Relaxed structures: Sr2NiI

In Sr2NiI, every Sr atom was replaced by Ca or Ba. Each began in the structure of Sr2NiI, and the atoms and the lattice relaxed within its symmetry.

Ba2NiI (P21/m), held on the lattice of Sr2NiI, relaxed in PBEsol (VASP):
{"group": "P2_1/m", "cell": {"a": 6.555, "b": 4.22, "c": 9.305, "beta": 100.19}, "sites": [["Ba", "2e", 0.1831, 0.75, 0.1331], ["Ba", "2e", 0.3043, 0.75, 0.7255], ["I", "2e", 0.2335, 0.25, 0.4271], ["Ni", "2e", 0.405, 0.25, 0.9753]]}
